Relaxed structures: Pnma Ni3B(011) on P63/mmc Tb(0001)

3 cells of Ni3B(011) on 11 of Tb(0001), with [11-1] along [5-4-10]; the film is strained by +3.2% and +0.9% in the plane and −2.0% along its normal. The learned potential PET-MAD placed the film on the substrate, for up to three pairs of terminations. DFT then relaxed up to 6 Å on each side of the interface, with the rest of the substrate held and the rest of the film rigid, and the same atoms of each slab alone.

The interface (48 B, 144 Ni and 55 Tb atoms), relaxed in r2SCAN+rVV10:
247
Lattice="-1.8181 9.4469 0 -12.7264 -3.149 0 0 0 40.32" pbc="T T F"
Tb -10.909 -2.112 7.091
Tb -12.727 1.037 7.091
Tb -9.09 1.037 7.091
Tb -5.454 1.037 7.091
Tb -1.818 1.037 7.091
Tb -10.909 4.186 7.091
Tb -7.272 4.186 7.091
Tb -3.636 4.186 7.091
Tb -9.09 7.335 7.091
Tb -5.454 7.335 7.091
Tb -1.818 7.335 7.091
Tb -12.726 -1.053 9.826
Tb -9.09 -1.053 9.826
Tb -5.454 -1.053 9.826
Tb -10.908 2.096 9.826
Tb -7.272 2.096 9.826
Tb -3.636 2.096 9.826
Tb -12.726 5.245 9.826
Tb -9.09 5.245 9.826
Tb -5.454 5.245 9.826
Tb -1.818 5.245 9.826
Tb -3.636 8.394 9.826
Tb -10.908 -2.099 12.685
Tb -12.726 1.05 12.685
Tb -9.09 1.05 12.685
Tb -5.454 1.05 12.685
Tb -1.818 1.05 12.685
Tb -10.908 4.199 12.685
Tb -7.272 4.199 12.685
Tb -3.636 4.199 12.685
Tb -9.09 7.348 12.685
Tb -5.454 7.348 12.685
Tb -1.818 7.348 12.685
Tb -5.497 -1.068 15.394
Tb -3.566 2.037 15.423
Tb -7.312 2.147 15.43
Tb -12.733 -1.019 15.479
Tb -10.921 2.135 15.453
Tb -5.442 5.141 15.456
Tb -12.74 5.255 15.479
Tb -9.052 5.28 15.546
Tb -1.829 5.258 15.476
Tb -3.595 8.414 15.455
Tb -9.104 -1.036 15.559
Tb -5.505 1.069 18.055
Tb -5.462 7.354 18.078
Tb -3.537 4.04 18.444
Tb -10.998 -2.137 18.534
Tb -12.394 0.986 18.532
Tb -9.097 1.306 18.487
Tb -11.061 4.476 18.462
Tb -1.851 7.122 18.601
Tb -8.903 7.655 18.626
Tb -1.915 1.035 18.736
Tb -7.226 4.177 18.824
Ni -9.084 -0.928 20.279
Ni -4.931 1.815 20.304
Ni -1.352 4.438 20.306
Ni -6.099 6.388 20.315
Ni -7.263 0.832 20.376
Ni -9.764 3.635 20.378
Ni -4.362 8.269 20.429
Ni -1.973 9.065 20.388
Ni -12.81 -1.063 20.472
Ni -12.309 3.023 20.465
Ni -9.78 6.133 20.52
Ni -5.007 4.23 20.584
B -13.047 4.863 20.748
Ni -5.032 -0.674 20.785
B -10.952 -0.403 20.753
B -3.441 0.566 20.88
B -8.196 2.551 20.908
B -7.93 6.81 20.922
B -3.156 4.855 20.992
Ni -9.832 1.344 21.117
Ni -2.888 2.775 21.086
Ni -10.748 -2.516 21.15
Ni -1.952 6.686 21.21
Ni -7.743 4.82 21.312
Ni -7.193 -1.232 21.771
Ni -1.71 0.759 21.798
Ni -12.106 0.902 21.753
Ni -6.496 2.768 21.82
Ni -11.384 4.874 21.799
Ni -4.249 6.223 21.828
B -6.108 0.691 22.073
B -10.978 2.826 22.062
B -1.076 2.895 22.1
B -10.749 7.098 22.089
B -3.108 8.138 22.124
B -5.906 5.045 22.234
Ni -9.929 -0.616 22.533
Ni -4.242 1.264 22.553
Ni -9.067 3.297 22.617
Ni -2.006 4.64 22.6
Ni -13.873 5.434 22.578
Ni -6.856 6.826 22.564
Ni -8.001 1.018 22.809
Ni -5.016 8.46 22.81
Ni -12.283 -1.445 22.859
Ni -12.845 3.115 22.886
Ni -4.374 3.816 22.891
Ni -9.262 5.92 22.905
Ni -5.808 -0.492 23.696
Ni -10.658 1.582 23.686
Ni -2.163 2.245 23.697
Ni -7.013 4.307 23.73
Ni -11.841 6.446 23.692
Ni -2.773 6.841 23.715
Ni -8.155 -1.376 24.007
Ni -1.139 -0.094 24.001
Ni -12.976 0.694 24.015
Ni -5.995 1.998 24.026
Ni -10.851 4.109 24.015
Ni -5.15 5.973 24.038
B -11.937 -2.75 24.384
B -9.138 0.381 24.363
B -4.068 2.493 24.399
B -8.925 4.575 24.404
B -1.259 5.6 24.401
B -6.1 7.756 24.375
Ni -10.778 -0.757 24.748
Ni -3.694 0.507 24.749
Ni -8.543 2.583 24.775
Ni -2.903 4.49 24.773
Ni -13.388 4.705 24.764
Ni -7.74 6.596 24.756
Ni -13.043 -1.334 25.343
Ni -7.374 0.54 25.346
Ni -12.222 2.639 25.346
Ni -5.164 3.914 25.343
Ni -10.012 6.014 25.343
Ni -4.343 7.887 25.346
B -7.028 -1.463 25.7
B -11.876 0.636 25.7
B -1.955 0.671 25.709
B -6.803 2.77 25.709
B -11.652 4.869 25.709
B -3.998 5.885 25.7
Ni -5.111 -0.946 26.06
Ni -9.959 1.154 26.06
Ni -2.922 2.438 26.057
Ni -7.77 4.537 26.057
Ni -2.081 6.402 26.06
Ni -12.618 6.636 26.057
Ni -8.919 -1.177 26.381
Ni -5.291 1.576 26.382
Ni -10.139 3.676 26.382
Ni -1.041 4.071 26.381
Ni -5.889 6.171 26.381
Ni -2.261 8.924 26.382
Ni -11.557 -0.661 27.237
Ni -3.081 -0.007 27.239
Ni -7.929 2.092 27.239
Ni -12.777 4.191 27.239
Ni -3.679 4.587 27.237
Ni -8.527 6.686 27.237
Ni -6.891 -0.238 27.56
Ni -1.201 1.627 27.563
Ni -11.739 1.861 27.56
Ni -6.049 3.726 27.563
Ni -10.897 5.826 27.563
Ni -3.861 7.109 27.56
B -10.047 -1.855 27.912
B -4.971 0.281 27.918
B -9.82 2.38 27.918
B -2.169 3.393 27.912
B -7.017 5.492 27.912
B -1.941 7.629 27.918
Ni -9.476 0.377 28.274
Ni -3.809 2.249 28.276
Ni -8.657 4.348 28.276
Ni -1.598 5.625 28.274
Ni -13.505 6.448 28.276
Ni -6.446 7.724 28.274
Ni -8.307 -1.695 28.861
Ni -13.155 0.405 28.861
Ni -6.075 1.674 28.858
Ni -10.924 3.773 28.858
Ni -5.277 5.653 28.861
Ni -3.045 9.021 28.858
B -12.791 -1.589 29.23
B -7.717 0.545 29.232
B -12.565 2.644 29.232
B -4.912 3.659 29.23
B -9.761 5.759 29.23
B -4.687 7.893 29.232
Ni -10.851 -1.1 29.61
Ni -3.87 0.211 29.605
Ni -8.718 2.31 29.605
Ni -2.972 4.148 29.61
Ni -13.566 4.41 29.605
Ni -7.821 6.248 29.61
Ni -6.219 -0.689 29.92
Ni -11.068 1.41 29.92
Ni -1.974 1.798 29.919
Ni -6.822 3.897 29.919
Ni -11.671 5.997 29.919
Ni -3.189 6.659 29.92
Ni -12.449 -2.884 30.738
Ni -8.849 -0.114 30.737
Ni -13.697 1.985 30.737
Ni -4.571 2.364 30.738
Ni -9.419 4.463 30.738
Ni -5.819 7.233 30.737
Ni -12.659 -0.342 31.022
Ni -6.939 1.506 31.026
Ni -11.788 3.606 31.026
Ni -4.781 4.906 31.022
Ni -9.629 7.005 31.022
Ni -3.909 8.854 31.026
B -10.736 0.158 31.546
B -3.062 1.161 31.546
B -7.91 3.261 31.546
B -12.758 5.36 31.546
B -2.857 5.407 31.546
B -7.705 7.506 31.546
Ni -10.313 -1.947 31.798
Ni -4.816 0.002 31.806
Ni -9.664 2.101 31.806
Ni -2.435 3.301 31.798
Ni -7.283 5.401 31.798
Ni -1.786 7.349 31.806
Ni -7.065 -0.476 32.492
Ni -1.216 1.319 32.494
Ni -11.913 1.623 32.492
Ni -6.064 3.419 32.494
Ni -10.913 5.518 32.494
Ni -4.035 6.871 32.492
B -5.904 1.36 32.731
B -10.753 3.46 32.731
B -2.874 8.708 32.731
B -8.614 -1.806 32.757
B -0.736 3.443 32.757
B -5.584 5.542 32.757
Ni -9.453 -0.022 33.066
Ni -4.059 1.979 33.069
Ni -8.907 4.078 33.069
Ni -1.575 5.226 33.066
Ni -13.755 6.178 33.069
Ni -6.423 7.326 33.066
Ni -11.827 -0.732 33.17
Ni -2.918 -0.276 33.188
Ni -7.766 1.823 33.188
Ni -12.614 3.923 33.188
Ni -3.949 4.516 33.17
Ni -8.797 6.615 33.17

The strained slab of Pnma Ni3B(011) alone (48 B and 144 Ni atoms), relaxed in r2SCAN+rVV10:
192
Lattice="-1.8181 9.4469 0 -12.7264 -3.149 0 0 0 25.92" pbc="T T F"
Ni -9.094 -0.944 6.574
Ni -5.035 1.619 6.589
Ni -9.883 3.718 6.589
Ni -1.215 4.304 6.575
Ni -6.063 6.404 6.575
Ni -2.004 8.967 6.589
Ni -12.81 -1.123 6.695
Ni -7.421 0.885 6.701
Ni -12.269 2.984 6.701
Ni -4.933 4.126 6.695
Ni -9.78 6.224 6.695
Ni -4.391 8.232 6.701
B -10.969 -0.494 7.036
B -3.405 0.573 7.008
B -8.253 2.672 7.008
B -13.101 4.771 7.009
B -3.091 4.754 7.037
B -7.938 6.854 7.035
Ni -10.802 -2.55 7.278
Ni -4.953 -0.754 7.282
Ni -9.801 1.345 7.282
Ni -2.924 2.698 7.278
Ni -7.772 4.798 7.278
Ni -1.923 6.593 7.282
Ni -7.197 -1.227 7.964
Ni -1.708 0.721 7.973
Ni -12.045 0.872 7.964
Ni -6.556 2.82 7.974
Ni -11.404 4.919 7.973
Ni -4.167 6.12 7.965
B -6.127 0.723 8.206
B -10.975 2.821 8.206
B -1.07 2.867 8.203
B -5.918 4.967 8.204
B -10.766 7.066 8.203
B -3.097 8.07 8.206
Ni -9.918 -0.628 8.739
Ni -4.206 1.228 8.744
Ni -9.055 3.326 8.744
Ni -2.04 4.62 8.74
Ni -13.902 5.425 8.745
Ni -6.89 6.72 8.74
Ni -12.275 -1.476 9.03
Ni -8.02 1.01 9.033
Ni -12.868 3.109 9.033
Ni -4.397 3.773 9.03
Ni -9.246 5.871 9.031
Ni -4.99 8.357 9.033
Ni -5.79 -0.52 9.847
Ni -10.638 1.579 9.846
Ni -2.155 2.244 9.844
Ni -7.004 4.343 9.843
Ni -11.851 6.443 9.843
Ni -2.76 6.827 9.847
Ni -8.143 -1.413 10.168
Ni -1.151 -0.106 10.163
Ni -12.991 0.687 10.168
Ni -5.999 1.993 10.163
Ni -10.848 4.093 10.163
Ni -5.114 5.935 10.168
B -11.946 -2.769 10.549
B -9.138 0.344 10.546
B -4.067 2.48 10.548
B -8.916 4.578 10.549
B -1.26 5.592 10.546
B -6.108 7.692 10.546
Ni -10.785 -0.775 10.91
Ni -3.692 0.49 10.906
Ni -8.54 2.59 10.906
Ni -2.907 4.473 10.91
Ni -13.388 4.689 10.907
Ni -7.755 6.573 10.91
Ni -13.045 -1.354 11.494
Ni -7.377 0.52 11.496
Ni -12.225 2.619 11.496
Ni -5.167 3.895 11.494
Ni -10.015 5.994 11.494
Ni -4.346 7.867 11.496
B -7.031 -1.483 11.851
B -11.879 0.617 11.851
B -1.958 0.651 11.86
B -6.806 2.75 11.86
B -11.654 4.849 11.86
B -4.001 5.865 11.851
Ni -5.114 -0.966 12.211
Ni -9.962 1.134 12.211
Ni -2.925 2.418 12.207
Ni -7.773 4.517 12.207
Ni -2.083 6.382 12.211
Ni -12.621 6.616 12.207
Ni -8.922 -1.197 12.532
Ni -5.294 1.557 12.533
Ni -10.142 3.656 12.533
Ni -1.044 4.052 12.532
Ni -5.892 6.151 12.532
Ni -2.263 8.904 12.533
Ni -11.56 -0.681 13.388
Ni -3.084 -0.027 13.39
Ni -7.932 2.072 13.39
Ni -12.78 4.171 13.39
Ni -3.682 4.567 13.388
Ni -8.53 6.667 13.388
Ni -6.894 -0.258 13.711
Ni -1.204 1.607 13.713
Ni -11.742 1.841 13.711
Ni -6.052 3.707 13.713
Ni -10.9 5.806 13.713
Ni -3.864 7.09 13.711
B -10.05 -1.875 14.063
B -4.974 0.261 14.069
B -9.822 2.361 14.069
B -2.172 3.373 14.063
B -7.02 5.473 14.063
B -1.944 7.609 14.069
Ni -9.479 0.357 14.424
Ni -3.812 2.229 14.426
Ni -8.66 4.328 14.426
Ni -1.601 5.605 14.424
Ni -13.508 6.428 14.426
Ni -6.449 7.705 14.424
Ni -8.31 -1.714 15.012
Ni -13.158 0.385 15.012
Ni -6.078 1.654 15.009
Ni -10.926 3.753 15.009
Ni -5.28 5.633 15.012
Ni -3.048 9.001 15.009
B -12.793 -1.609 15.38
B -7.72 0.525 15.383
B -12.568 2.624 15.383
B -4.915 3.639 15.38
B -9.763 5.739 15.38
B -4.69 7.873 15.383
Ni -10.853 -1.12 15.761
Ni -3.873 0.191 15.756
Ni -8.721 2.291 15.756
Ni -2.975 4.129 15.761
Ni -13.569 4.39 15.756
Ni -7.823 6.228 15.761
Ni -6.222 -0.709 16.07
Ni -11.07 1.391 16.07
Ni -1.977 1.778 16.069
Ni -6.825 3.877 16.069
Ni -11.673 5.977 16.069
Ni -3.192 6.639 16.07
Ni -12.451 -2.904 16.889
Ni -8.851 -0.134 16.887
Ni -13.699 1.965 16.887
Ni -4.573 2.344 16.889
Ni -9.421 4.443 16.889
Ni -5.821 7.214 16.887
Ni -12.662 -0.362 17.172
Ni -6.942 1.487 17.177
Ni -11.79 3.586 17.177
Ni -4.784 4.886 17.172
Ni -9.632 6.985 17.172
Ni -3.912 8.834 17.177
B -10.738 0.139 17.697
B -3.064 1.141 17.697
B -7.913 3.241 17.697
B -12.761 5.34 17.697
B -2.86 5.387 17.697
B -7.708 7.486 17.697
Ni -10.316 -1.967 17.949
Ni -2.438 3.281 17.949
Ni -7.286 5.381 17.949
Ni -4.819 -0.018 17.956
Ni -9.667 2.081 17.956
Ni -1.789 7.329 17.956
Ni -7.067 -0.496 18.643
Ni -1.219 1.3 18.645
Ni -11.916 1.603 18.643
Ni -6.067 3.399 18.645
Ni -10.915 5.498 18.645
Ni -4.037 6.851 18.643
B -8.617 -1.825 18.907
B -5.907 1.341 18.882
B -10.755 3.44 18.882
B -0.739 3.423 18.907
B -5.587 5.522 18.907
B -2.877 8.688 18.882
Ni -9.456 -0.042 19.216
Ni -4.062 1.959 19.22
Ni -8.91 4.058 19.22
Ni -1.578 5.207 19.216
Ni -13.758 6.158 19.22
Ni -6.426 7.306 19.216
Ni -11.83 -0.752 19.321
Ni -2.92 -0.296 19.339
Ni -7.769 1.804 19.339
Ni -12.617 3.903 19.339
Ni -3.952 4.496 19.321
Ni -8.8 6.596 19.321

The interface (48 B, 144 Ni and 55 Tb atoms), relaxed in r2SCAN+rVV10:
247
Lattice="-1.8181 9.4469 0 -12.7264 -3.149 0 0 0 40.32" pbc="T T F"
Tb -10.909 -2.112 6.648
Tb -12.727 1.037 6.648
Tb -9.09 1.037 6.648
Tb -5.454 1.037 6.648
Tb -1.818 1.037 6.648
Tb -10.909 4.186 6.648
Tb -7.272 4.186 6.648
Tb -3.636 4.186 6.648
Tb -9.09 7.335 6.648
Tb -5.454 7.335 6.648
Tb -1.818 7.335 6.648
Tb -12.726 -1.053 9.383
Tb -9.09 -1.053 9.383
Tb -5.454 -1.053 9.383
Tb -10.908 2.096 9.383
Tb -7.272 2.096 9.383
Tb -3.636 2.096 9.383
Tb -12.726 5.245 9.383
Tb -9.09 5.245 9.383
Tb -5.454 5.245 9.383
Tb -1.818 5.245 9.383
Tb -3.636 8.394 9.383
Tb -10.908 -2.099 12.242
Tb -12.726 1.05 12.242
Tb -9.09 1.05 12.242
Tb -5.454 1.05 12.242
Tb -1.818 1.05 12.242
Tb -10.908 4.199 12.242
Tb -7.272 4.199 12.242
Tb -3.636 4.199 12.242
Tb -9.09 7.348 12.242
Tb -5.454 7.348 12.242
Tb -1.818 7.348 12.242
Tb -10.916 2.11 14.833
Tb -5.504 -0.949 14.895
Tb -3.493 8.405 14.874
Tb -12.72 -1.145 14.995
Tb -7.177 2.179 15.048
Tb -9.162 5.064 15.044
Tb -1.963 5.317 14.986
Tb -12.65 5.186 15.13
Tb -3.579 2 15.191
Tb -5.721 5.393 15.247
Tb -9.073 -1.065 15.325
Tb -12.588 1.057 17.421
Tb -5.161 7.965 17.502
Tb -9.292 1.405 17.822
Tb -8.513 6.949 17.831
Tb -3.843 4.381 17.874
Tb -1.772 7.337 18.135
Tb -10.928 -1.975 18.21
Tb -5.731 0.939 18.195
Tb -10.866 4.411 18.38
Tb -2.137 1.474 18.927
Ni -8.657 -0.771 18.979
Ni -5.847 6.222 19.049
Tb -7.311 3.854 19.073
Ni -1.423 4.714 19.174
Ni -11.29 1.019 19.765
Ni -3.425 6.206 19.896
Ni -6.49 -1.046 19.966
Ni -12.416 3.147 19.997
Ni -4.538 8.389 20.049
Ni -12.878 -0.663 20.096
Ni -7.643 1.178 20.096
Ni -10.118 6.578 20.071
B -4.319 2.496 20.315
Ni -4.999 4.376 20.254
B -6.431 7.812 20.271
B -9.481 0.518 20.409
B -12.262 -2.471 20.625
Ni -4.698 0.461 20.622
Ni -9.689 2.705 20.553
B -9.284 4.846 20.606
B -1.503 6.034 20.63
Ni -10.523 -1.382 20.726
Ni -2.759 3.76 20.747
Ni -7.653 6.053 20.667
Ni -1.84 8.019 20.734
Ni -11.057 4.649 21.341
Ni -1.306 0.499 21.377
Ni -13.208 1.304 21.444
Ni -6.011 2.473 21.351
Ni -5.345 6.502 21.426
Ni -8.324 -0.789 21.466
B -6.589 0.36 21.714
B -11.484 2.459 21.698
B -1.514 2.504 21.75
B -6.366 4.555 21.744
B -3.626 7.675 21.734
B -11.209 6.711 21.798
Ni -8.237 4.005 22.025
Ni -10.514 0.724 22.096
Ni -3.429 1.889 22.054
Ni -13.084 6.139 22.07
Ni -7.424 8.038 22.12
Ni -2.692 5.912 22.158
Ni -12.362 -1.012 22.444
Ni -8.147 1.538 22.444
Ni -13.057 3.621 22.384
Ni -9.347 6.308 22.406
Ni -3.292 -0.59 22.462
Ni -4.495 4.229 22.538
Ni -10.363 3.107 23.241
Ni -9.747 -1.486 23.325
Ni -5.5 0.986 23.279
Ni -1.89 3.738 23.302
Ni -6.745 5.821 23.284
Ni -2.499 8.357 23.281
Ni -7.36 -0.64 23.612
Ni -1.697 1.238 23.616
Ni -12.238 1.472 23.603
Ni -6.542 3.307 23.598
Ni -11.393 5.422 23.616
Ni -4.393 6.725 23.612
B -8.239 7.04 23.949
B -11.266 -0.278 23.968
B -3.608 0.71 23.977
B -8.469 2.813 23.966
B -13.321 4.9 23.957
B -3.383 4.99 24.006
Ni -11.847 -2.556 24.314
Ni -9.62 0.838 24.322
Ni -3.964 2.682 24.325
Ni -8.821 4.792 24.302
Ni -1.73 6.084 24.331
Ni -6.594 8.17 24.334
Ni -13.024 -0.473 24.926
Ni -7.355 1.4 24.923
Ni -12.203 3.5 24.923
Ni -5.145 4.775 24.926
Ni -9.994 6.874 24.926
Ni -4.325 8.748 24.923
B -8.521 -0.57 25.28
B -0.868 0.445 25.289
B -13.37 1.529 25.28
B -5.716 2.545 25.289
B -10.564 4.644 25.289
B -5.491 6.778 25.28
Ni -10.438 -1.087 25.64
Ni -4.749 0.778 25.637
Ni -9.597 2.877 25.637
Ni -2.56 4.161 25.64
Ni -7.408 6.26 25.64
Ni -1.719 8.125 25.637
Ni -6.63 -0.856 25.961
Ni -11.478 1.243 25.961
Ni -2.38 1.639 25.962
Ni -7.228 3.738 25.962
Ni -12.077 5.837 25.962
Ni -3.599 6.492 25.961
Ni -12.468 -2.026 26.819
Ni -8.84 0.728 26.817
Ni -13.688 2.827 26.817
Ni -4.59 3.223 26.819
Ni -9.438 5.322 26.819
Ni -5.81 8.075 26.817
Ni -8.658 -1.795 27.14
Ni -6.47 1.588 27.143
Ni -0.78 3.453 27.14
Ni -11.318 3.688 27.143
Ni -5.628 5.553 27.14
Ni -3.44 8.936 27.143
B -10.578 -2.314 27.498
B -5.502 -0.178 27.492
B -10.35 1.922 27.492
B -2.7 2.934 27.498
B -7.548 5.034 27.498
B -2.472 7.17 27.492
Ni -10.921 -0.31 27.854
Ni -3.862 0.966 27.856
Ni -8.71 3.066 27.856
Ni -3.043 4.938 27.854
Ni -13.559 5.165 27.856
Ni -7.891 7.037 27.854
Ni -1.583 1.536 28.446
Ni -6.431 3.635 28.446
Ni -11.279 5.735 28.446
Ni -7.256 -0.324 28.467
Ni -12.104 1.775 28.467
Ni -4.226 7.023 28.467
B -12.669 -0.462 28.828
B -2.746 -0.434 28.819
B -7.594 1.665 28.819
B -12.442 3.765 28.819
B -4.79 4.786 28.828
B -9.639 6.886 28.828
Ni -11.71 -2.243 29.177
Ni -4.679 -0.954 29.158
Ni -9.527 1.146 29.158
Ni -3.831 3.006 29.177
Ni -8.679 5.105 29.177
Ni -1.649 6.394 29.158
Ni -9.339 -1.363 29.46
Ni -5.702 1.365 29.512
Ni -10.55 3.465 29.512
Ni -1.46 3.885 29.46
Ni -6.309 5.985 29.46
Ni -2.671 8.713 29.512
Ni -11.562 0.26 30.35
Ni -3.046 0.856 30.334
Ni -7.895 2.955 30.334
Ni -12.743 5.054 30.334
Ni -3.684 5.509 30.35
Ni -8.532 7.608 30.35
Ni -0.716 1.743 30.636
Ni -5.564 3.842 30.636
Ni -10.412 5.942 30.636
Ni -7.829 0.471 30.714
Ni -12.677 2.57 30.714
Ni -4.799 7.818 30.714
B -9.689 -0.153 31.041
B -1.811 5.096 31.041
B -6.659 7.195 31.041
B -4.579 2.072 31.053
B -9.427 4.172 31.053
B -14.276 6.271 31.053
Ni -10.712 -2.044 31.321
Ni -2.833 3.204 31.321
Ni -7.682 5.304 31.321
Ni -5.027 -0.199 31.402
Ni -9.875 1.9 31.402
Ni -1.996 7.149 31.402
Ni -1.488 -0.286 32.005
Ni -6.336 1.813 32.005
Ni -11.184 3.912 32.005
Ni -8.454 -1.448 32.121
B -6.794 -0.367 32.113
Ni -13.303 0.651 32.121
B -11.642 1.732 32.113
Ni -5.424 5.899 32.121
B -3.764 6.981 32.113
B -1.774 1.749 32.334
B -6.622 3.849 32.334
B -11.47 5.948 32.334
Ni -10.861 -0.005 32.649
Ni -3.689 1.31 32.646
Ni -8.537 3.409 32.646
Ni -2.983 5.243 32.649
Ni -13.385 5.508 32.646
Ni -7.831 7.342 32.649
Ni -12.593 -1.72 32.829
Ni -4.714 3.528 32.829
Ni -9.562 5.628 32.829
Ni -10.229 -2.186 33.633
Ni -2.351 3.062 33.633
Ni -7.199 5.161 33.633

The strained slab of Pnma Ni3B(011) alone (48 B and 144 Ni atoms), relaxed in r2SCAN+rVV10:
192
Lattice="-1.8181 9.4469 0 -12.7264 -3.149 0 0 0 28" pbc="T T F"
Ni -8.849 -0.665 6.758
Ni -0.974 4.587 6.759
Ni -5.819 6.684 6.758
Ni -6.506 -1.117 7.563
Ni -11.356 0.982 7.563
Ni -3.475 6.23 7.562
Ni -13.081 -0.73 7.737
Ni -7.522 1.105 7.738
Ni -12.368 3.205 7.738
Ni -5.2 4.517 7.737
Ni -10.048 6.617 7.737
Ni -4.49 8.452 7.738
B -9.438 0.651 8.046
B -1.557 5.903 8.05
B -6.407 7.999 8.048
B -12.283 -2.454 8.272
Ni -10.612 -1.401 8.284
B -4.404 2.793 8.272
Ni -2.733 3.846 8.285
B -9.252 4.893 8.272
Ni -7.58 5.946 8.286
Ni -4.875 0.577 8.377
Ni -9.723 2.676 8.377
Ni -1.846 7.927 8.377
Ni -1.318 0.49 8.996
Ni -6.166 2.588 8.996
Ni -11.013 4.688 8.996
Ni -8.363 -0.801 9.073
Ni -13.212 1.3 9.074
Ni -5.331 6.547 9.074
B -6.633 0.328 9.32
B -11.481 2.428 9.321
B -1.514 2.545 9.35
B -6.361 4.643 9.349
B -11.21 6.743 9.348
B -3.603 7.678 9.322
Ni -10.495 0.662 9.749
Ni -3.379 1.914 9.656
Ni -8.227 4.013 9.656
Ni -2.619 5.91 9.749
Ni -13.075 6.113 9.656
Ni -7.466 8.009 9.749
Ni -12.358 -1.002 10.042
Ni -4.479 4.246 10.043
Ni -9.327 6.345 10.043
Ni -3.33 -0.562 10.067
Ni -8.177 1.537 10.068
Ni -13.026 3.637 10.066
Ni -9.749 -1.49 10.929
Ni -5.511 1.027 10.877
Ni -10.359 3.127 10.878
Ni -1.871 3.758 10.929
Ni -6.718 5.857 10.928
Ni -2.481 8.375 10.878
Ni -7.372 -0.619 11.226
Ni -1.69 1.245 11.228
Ni -12.22 1.481 11.226
Ni -6.538 3.344 11.228
Ni -11.387 5.443 11.228
Ni -4.342 6.73 11.226
B -11.263 -0.287 11.58
B -3.612 0.732 11.58
B -8.46 2.831 11.58
B -13.309 4.93 11.579
B -3.385 4.962 11.58
B -8.233 7.06 11.58
Ni -11.845 -2.536 11.913
Ni -9.626 0.855 11.949
Ni -3.967 2.712 11.913
Ni -8.815 4.812 11.913
Ni -1.748 6.103 11.949
Ni -6.596 8.203 11.949
Ni -13.02 -0.453 12.537
Ni -7.351 1.42 12.535
Ni -12.2 3.519 12.535
Ni -5.142 4.795 12.537
Ni -9.99 6.894 12.537
Ni -4.321 8.768 12.535
B -8.518 -0.55 12.892
B -0.864 0.465 12.901
B -13.366 1.549 12.892
B -5.712 2.564 12.901
B -10.56 4.664 12.901
B -5.488 6.797 12.892
Ni -4.746 0.797 13.248
Ni -9.594 2.897 13.248
Ni -1.716 8.145 13.248
Ni -10.435 -1.067 13.252
Ni -2.557 4.181 13.252
Ni -7.405 6.28 13.252
Ni -6.626 -0.836 13.573
Ni -11.474 1.263 13.573
Ni -2.377 1.659 13.574
Ni -7.225 3.758 13.574
Ni -12.073 5.857 13.574
Ni -3.596 6.511 13.573
Ni -12.465 -2.006 14.431
Ni -8.836 0.747 14.428
Ni -13.685 2.847 14.428
Ni -4.587 3.242 14.431
Ni -9.435 5.342 14.431
Ni -5.806 8.095 14.428
Ni -8.655 -1.775 14.752
Ni -6.466 1.608 14.755
Ni -0.777 3.473 14.752
Ni -11.315 3.707 14.755
Ni -5.625 5.572 14.752
Ni -3.436 8.956 14.755
B -10.574 -2.294 15.11
B -5.499 -0.158 15.104
B -10.347 1.941 15.104
B -2.696 2.954 15.11
B -7.544 5.053 15.11
B -2.469 7.19 15.104
Ni -10.918 -0.291 15.465
Ni -3.859 0.986 15.467
Ni -8.707 3.085 15.467
Ni -3.039 4.958 15.465
Ni -13.555 5.185 15.467
Ni -7.888 7.057 15.465
Ni -7.253 -0.304 16.078
Ni -1.579 1.556 16.057
Ni -12.101 1.795 16.078
Ni -6.427 3.655 16.057
Ni -11.275 5.755 16.057
Ni -4.223 7.043 16.078
B -12.665 -0.442 16.44
B -2.743 -0.414 16.431
B -7.591 1.685 16.431
B -12.439 3.784 16.431
B -4.787 4.806 16.44
B -9.635 6.905 16.44
Ni -11.706 -2.223 16.788
Ni -4.676 -0.934 16.769
Ni -9.524 1.166 16.769
Ni -3.828 3.025 16.788
Ni -8.676 5.125 16.788
Ni -1.645 6.414 16.769
Ni -9.335 -1.343 17.072
Ni -5.698 1.385 17.124
Ni -10.546 3.485 17.124
Ni -1.457 3.905 17.072
Ni -6.305 6.004 17.072
Ni -2.668 8.733 17.124
Ni -3.043 0.875 17.945
Ni -7.891 2.975 17.945
Ni -12.739 5.074 17.945
Ni -11.559 0.28 17.962
Ni -3.681 5.529 17.962
Ni -8.529 7.628 17.962
Ni -0.712 1.763 18.248
Ni -5.56 3.862 18.248
Ni -10.409 5.962 18.248
Ni -7.826 0.491 18.326
Ni -12.674 2.59 18.326
Ni -4.795 7.838 18.326
B -9.686 -0.133 18.653
B -4.576 2.092 18.665
B -9.424 4.191 18.665
B -1.807 5.116 18.653
B -14.272 6.291 18.665
B -6.655 7.215 18.653
Ni -10.708 -2.024 18.933
Ni -2.83 3.224 18.933
Ni -7.678 5.324 18.933
Ni -5.023 -0.179 19.013
Ni -9.871 1.92 19.013
Ni -1.993 7.168 19.013
Ni -1.485 -0.266 19.616
Ni -6.333 1.833 19.616
Ni -11.181 3.932 19.616
Ni -8.451 -1.429 19.733
B -6.791 -0.347 19.725
Ni -13.299 0.671 19.733
B -11.639 1.752 19.725
Ni -5.421 5.919 19.733
B -3.761 7 19.725
B -1.77 1.769 19.946
B -6.618 3.868 19.946
B -11.467 5.968 19.946
Ni -10.858 0.015 20.261
Ni -3.686 1.329 20.258
Ni -8.534 3.429 20.258
Ni -2.98 5.263 20.261
Ni -13.382 5.528 20.258
Ni -7.828 7.362 20.261
Ni -12.589 -1.7 20.441
Ni -4.711 3.548 20.441
Ni -9.559 5.647 20.441
Ni -10.226 -2.167 21.245
Ni -2.347 3.082 21.245
Ni -7.195 5.181 21.245
